Relaxed structures: F-43m TiCoSb(110) on F-43m InAs(110)

1 cell of TiCoSb(110) on 1 of InAs(110), with [1-10] along [1-10]; the film is strained by +4.2% and +4.2% in the plane and −2.9% along its normal. The learned potential PET-MAD placed the film on the substrate, for up to three pairs of terminations. DFT then relaxed up to 6 Å on each side of the interface, with the rest of the substrate held and the rest of the film rigid, and the same atoms of each slab alone.

The interface (11 As, 11 Co, 11 In, 11 Sb and 11 Ti atoms), relaxed in r2SCAN+rVV10:
55
Lattice="4.3047 0 0 0 6.0877 0 0 0 57.6" pbc="T T F"
As 2.158 1.722 6.792
In 0.003 0.433 7.524
In 2.162 3.034 9.104
As 0.009 4.554 9.226
As 2.156 1.553 11.319
In 0.003 0.021 11.378
In 2.152 3.044 13.495
As 0 4.566 13.495
In 0 0 15.648
As 2.152 1.522 15.648
In 2.152 3.044 17.8
As 0 4.566 17.8
In 0 0 19.952
As 2.152 1.522 19.952
In 2.152 3.044 22.105
As 0 4.566 22.105
In 0 0.045 24.203
As 2.152 1.557 24.297
As 0 4.535 26.297
In 2.153 3.011 26.531
In 0.002 6.042 28.367
As 2.154 1.69 28.823
Ti 0.003 1.519 30.722
Sb 0.003 4.434 30.717
Co 2.155 2.939 30.805
Sb 2.156 1.393 32.736
Ti 2.155 4.477 32.69
Co 0.003 6.07 32.686
Ti 0.004 1.462 34.71
Co 2.155 3.006 34.713
Sb 0.003 4.474 34.697
Sb 2.156 1.422 36.702
Ti 2.154 4.49 36.703
Co 0.006 6.054 36.702
Ti 0.002 1.446 38.709
Co 2.158 3.01 38.708
Sb 0.004 4.466 38.707
Sb 2.156 1.422 40.713
Ti 2.154 4.49 40.714
Co 0.006 6.054 40.713
Ti 0.002 1.446 42.72
Co 2.158 3.01 42.719
Sb 0.004 4.466 42.718
Sb 2.156 1.422 44.724
Ti 2.154 4.49 44.725
Co 0.006 6.054 44.724
Ti 0.003 1.459 46.699
Co 2.155 3.015 46.69
Sb 0.002 4.478 46.738
Co 0.001 0.028 48.727
Sb 2.153 1.424 48.675
Ti 2.156 4.488 48.779
Ti 0.001 1.532 50.544
Co 2.156 3.079 50.507
Sb 0.002 4.531 50.849

The strained slab of F-43m TiCoSb(110) alone (11 Co, 11 Sb and 11 Ti atoms), relaxed in r2SCAN+rVV10:
33
Lattice="4.3047 0 0 0 6.0877 0 0 0 33.6" pbc="T T F"
Sb 0.006 4.597 6.633
Ti 0.006 1.569 6.974
Co 2.158 3.055 7.007
Ti 2.158 4.467 8.723
Co 0.006 0.052 8.765
Sb 2.159 1.404 8.848
Ti 0.007 1.494 10.812
Co 2.158 3.014 10.817
Sb 0.006 4.492 10.769
Sb 2.159 1.429 12.789
Ti 2.157 4.497 12.79
Co 0.009 6.061 12.79
Ti 0.005 1.453 14.796
Co 2.161 3.017 14.795
Sb 0.007 4.473 14.795
Sb 2.159 1.429 16.8
Ti 2.157 4.497 16.802
Co 0.009 6.061 16.801
Ti 0.005 1.453 18.807
Co 2.161 3.017 18.806
Sb 0.007 4.473 18.806
Sb 2.159 1.429 20.811
Ti 2.157 4.497 20.813
Co 0.009 6.061 20.812
Ti 0.006 1.467 22.786
Co 2.158 3.023 22.777
Sb 0.005 4.485 22.825
Co 0.004 0.035 24.814
Sb 2.156 1.431 24.763
Ti 2.159 4.495 24.866
Ti 0.005 1.539 26.632
Co 2.159 3.086 26.594
Sb 0.005 4.538 26.937
